Relaxed structures: I41/amd Mo2N(001) on I-42d SiO2(001)

5 cells of Mo2N(001) on 4 of SiO2(001), with [120] along [100]; the film is strained by +2.7% and +2.7% in the plane and −2.4% along its normal. The learned potential PET-MAD placed the film on the substrate, for up to three pairs of terminations. DFT then relaxed up to 6 Å on each side of the interface, with the rest of the substrate held and the rest of the film rigid, and the same atoms of each slab alone.

The interface (60 Mo, 30 N, 80 O and 40 Si atoms), relaxed in r2SCAN+rVV10:
210
Lattice="9.7713 0 0 0 9.7713 0 0 0 43.2" pbc="T T F"
O 2.179 3.161 7.312
O 7.065 3.161 7.312
O 2.179 8.046 7.312
O 7.065 8.046 7.312
Si 2.685 4.274 8.198
Si 7.571 4.274 8.198
Si 2.685 9.159 8.198
Si 7.571 9.159 8.198
O 4.204 4.529 8.614
O 9.089 4.529 8.614
O 4.204 9.415 8.614
O 9.089 9.415 8.614
O 1.787 0.417 9.058
O 6.672 0.417 9.058
O 1.787 5.303 9.058
O 6.672 5.303 9.058
Si 0.332 0.199 9.737
Si 5.218 0.199 9.737
Si 0.332 5.085 9.737
Si 5.218 5.085 9.737
O 4.628 1.563 10.353
O 9.514 1.563 10.353
O 4.628 6.449 10.353
O 9.514 6.449 10.353
O 0.553 3.999 10.913
O 5.438 3.999 10.913
O 0.553 8.884 10.913
O 5.438 8.884 10.913
Si 0.057 2.606 11.546
Si 4.943 2.606 11.546
Si 0.057 7.492 11.546
Si 4.943 7.492 11.546
O 3.629 2.931 12.413
O 8.515 2.931 12.413
O 3.629 7.817 12.413
O 8.515 7.817 12.413
O 1.199 1.95 12.477
O 6.085 1.95 12.477
O 1.199 6.835 12.477
O 6.085 6.835 12.477
Si 2.443 2.443 13.379
Si 7.329 2.443 13.379
Si 2.443 7.329 13.379
Si 7.329 7.329 13.379
O 2.97 1.221 14.291
O 7.856 1.221 14.291
O 1.916 3.664 14.291
O 6.801 3.664 14.291
O 2.97 6.107 14.291
O 7.856 6.107 14.291
O 1.916 8.55 14.291
O 6.801 8.55 14.291
Si 2.443 0 15.204
Si 7.329 0 15.204
Si 2.443 4.886 15.204
Si 7.329 4.886 15.204
O 1.221 0.527 16.116
O 6.107 0.527 16.116
O 3.664 4.359 16.116
O 8.55 4.359 16.116
O 1.221 5.413 16.116
O 6.107 5.413 16.116
O 3.664 9.244 16.116
O 8.55 9.244 16.116
Si 0 0 17.028
Si 4.886 0 17.028
Si 0 4.886 17.028
Si 4.886 4.886 17.028
O 4.359 1.221 17.941
O 9.244 1.221 17.941
O 0.527 3.664 17.941
O 5.413 3.664 17.941
O 4.359 6.107 17.941
O 9.244 6.107 17.941
O 0.527 8.55 17.941
O 5.413 8.55 17.941
Si 0 2.443 18.853
Si 4.886 2.443 18.853
Si 0 7.329 18.853
Si 4.886 7.329 18.853
O 6.159 6.745 19.648
O 8.546 7.908 19.703
O 1.192 1.959 19.778
O 6.127 2.029 19.787
O 3.664 2.824 19.832
O 8.571 2.996 19.774
O 3.683 7.726 19.847
O 1.191 6.886 19.885
Si 7.232 7.542 20.539
Si 2.468 2.19 20.71
Si 7.311 2.63 20.7
Si 2.531 7.085 20.794
O 6.568 8.923 21.01
O 2.698 0.722 21.323
O 3.016 5.672 21.432
O 6.878 4.007 21.459
O 7.652 1.469 21.766
O 7.628 6.58 21.76
O 2.216 3.216 21.925
O 2.358 8.057 22.076
Si 6.829 0.16 22.25
Si 7.588 5.125 22.397
Si 2.071 9.587 22.504
Si 2.863 4.543 22.583
O 9.091 4.654 22.721
O 5.356 0.549 22.796
O 0.496 9.707 22.819
O 4.32 4.195 23.251
O 7.708 9.117 23.337
O 1.751 4.993 23.706
O 2.916 0.33 23.843
O 6.726 5.211 23.798
Si 9.255 8.983 23.931
Si 0.227 4.434 24.026
O 9.67 7.375 24.049
Si 4.574 0.244 24.202
Si 5.657 3.995 24.263
O 6.605 2.661 24.365
O 0.329 2.861 24.459
O 4.788 8.406 24.54
N 9.264 4.969 25.562
N 3.255 2.714 25.903
Mo 8.284 2.845 25.932
Mo 0.428 7.054 25.934
N 1.537 8.755 25.936
Mo 6.27 8.737 26.012
Mo 2.589 0.747 26.068
N 7.411 0.806 26.091
Mo 5.453 1.702 26.056
Mo 4.223 4.513 26.145
Mo 7.143 5.595 26.125
N 5.308 6.577 26.147
Mo 3.518 7.654 26.209
Mo 1.298 3.457 26.285
Mo 9.23 9.602 26.327
Mo 6.312 3.802 27.836
Mo 9.146 4.597 27.785
Mo 2.238 5.64 27.82
Mo 8.231 7.564 27.781
Mo 0.468 1.777 27.871
Mo 4.292 9.445 27.854
Mo 3.326 2.689 28.016
N 8.21 2.693 27.961
N 0.362 6.544 27.98
Mo 1.421 8.506 28.006
N 6.267 8.491 28.004
N 2.368 0.712 28.092
Mo 7.187 0.686 28.112
N 4.317 4.624 28.118
Mo 5.296 6.545 28.17
Mo 5.319 1.697 29.77
Mo 1.395 3.671 29.767
Mo 7.246 5.608 29.78
Mo 3.338 7.538 29.785
Mo 9.149 9.502 29.768
N 0.39 1.677 29.947
N 6.275 3.635 29.922
N 2.35 5.591 29.909
N 8.231 7.528 29.899
N 4.31 9.503 29.934
Mo 2.349 0.686 30.126
Mo 8.193 2.594 30.061
Mo 4.304 4.617 30.134
Mo 0.378 6.537 30.076
Mo 6.261 8.515 30.087
Mo 7.227 0.71 31.666
Mo 3.319 2.664 31.666
Mo 9.182 4.618 31.666
Mo 5.273 6.572 31.666
Mo 1.365 8.527 31.666
N 5.233 1.595 31.846
N 1.325 3.549 31.846
N 7.187 5.503 31.846
N 3.279 7.457 31.846
N 9.142 9.412 31.846
Mo 0.35 1.645 31.985
Mo 6.213 3.599 31.985
Mo 2.304 5.553 31.985
Mo 8.167 7.508 31.985
Mo 4.259 9.462 31.985
N 7.223 0.627 33.699
N 3.315 2.581 33.699
N 9.178 4.535 33.699
N 5.269 6.489 33.699
N 1.361 8.444 33.699
Mo 2.372 0.638 33.78
Mo 8.235 2.592 33.78
Mo 4.326 4.546 33.78
Mo 0.418 6.5 33.78
Mo 6.28 8.455 33.78
Mo 5.244 1.677 33.931
Mo 1.336 3.631 33.931
Mo 7.199 5.585 33.931
Mo 3.29 7.54 33.931
Mo 9.153 9.494 33.931
Mo 0.398 1.643 35.559
Mo 6.26 3.597 35.559
Mo 2.352 5.551 35.559
Mo 8.215 7.506 35.559
Mo 4.306 9.46 35.559
Mo 7.092 0.767 35.654
Mo 3.184 2.721 35.654
Mo 9.046 4.676 35.654
Mo 5.138 6.63 35.654
Mo 1.23 8.584 35.654
N 2.39 0.663 35.901
N 8.252 2.618 35.901
N 4.344 4.572 35.901
N 0.435 6.526 35.901
N 6.298 8.48 35.901

The strained slab of I41/amd Mo2N(001) alone (60 Mo and 30 N atoms), relaxed in r2SCAN+rVV10:
90
Lattice="9.7713 0 0 0 9.7713 0 0 0 23.04" pbc="T T F"
N 7.225 0.665 6.491
N 3.317 2.619 6.491
N 9.18 4.574 6.491
N 5.271 6.528 6.491
N 1.362 8.482 6.491
Mo 2.357 0.652 6.728
Mo 8.221 2.607 6.728
Mo 4.312 4.562 6.728
Mo 0.404 6.516 6.728
Mo 6.266 8.47 6.728
Mo 5.275 1.649 6.862
Mo 1.367 3.603 6.862
Mo 7.229 5.557 6.862
Mo 3.321 7.511 6.862
Mo 9.183 9.466 6.862
Mo 0.396 1.648 8.438
Mo 6.258 3.601 8.438
Mo 2.35 5.556 8.439
Mo 8.213 7.51 8.439
Mo 4.304 9.464 8.438
Mo 7.196 0.668 8.612
Mo 3.288 2.622 8.612
Mo 9.151 4.575 8.612
Mo 5.241 6.53 8.612
Mo 1.333 8.484 8.612
N 2.326 0.688 8.7
N 8.188 2.641 8.7
N 4.28 4.596 8.7
N 0.371 6.55 8.7
N 6.234 8.504 8.7
Mo 5.261 1.652 10.403
Mo 1.353 3.607 10.403
Mo 7.216 5.561 10.403
Mo 3.307 7.515 10.403
Mo 9.17 9.469 10.403
N 0.379 1.637 10.542
N 6.241 3.592 10.542
N 2.333 5.546 10.542
N 8.196 7.5 10.542
N 4.287 9.454 10.542
Mo 2.331 0.628 10.748
Mo 8.194 2.583 10.748
Mo 4.285 4.536 10.748
Mo 0.377 6.49 10.748
Mo 6.24 8.445 10.748
Mo 7.211 0.661 12.295
Mo 3.303 2.616 12.295
Mo 9.165 4.57 12.295
Mo 5.257 6.524 12.295
Mo 1.348 8.479 12.295
N 5.217 1.546 12.475
N 1.308 3.501 12.475
N 7.171 5.455 12.475
N 3.262 7.409 12.475
N 9.125 9.363 12.475
Mo 0.334 1.597 12.614
Mo 6.197 3.551 12.614
Mo 2.288 5.505 12.614
Mo 8.151 7.46 12.614
Mo 4.242 9.414 12.614
N 7.207 0.579 14.328
N 3.299 2.533 14.328
N 9.161 4.487 14.328
N 5.253 6.441 14.328
N 1.344 8.396 14.328
Mo 2.356 0.59 14.409
Mo 8.218 2.544 14.409
Mo 4.31 4.498 14.409
Mo 0.401 6.452 14.409
Mo 6.264 8.407 14.409
Mo 5.228 1.629 14.56
Mo 1.319 3.583 14.56
Mo 7.182 5.537 14.56
Mo 3.274 7.491 14.56
Mo 9.136 9.446 14.56
Mo 0.381 1.595 16.188
Mo 6.244 3.549 16.188
Mo 2.335 5.503 16.188
Mo 8.198 7.458 16.188
Mo 4.29 9.412 16.188
Mo 7.076 0.719 16.283
Mo 3.167 2.673 16.283
Mo 9.03 4.627 16.283
Mo 5.122 6.582 16.283
Mo 1.213 8.536 16.283
N 2.373 0.615 16.53
N 8.236 2.57 16.53
N 4.328 4.524 16.53
N 0.419 6.478 16.53
N 6.282 8.432 16.53
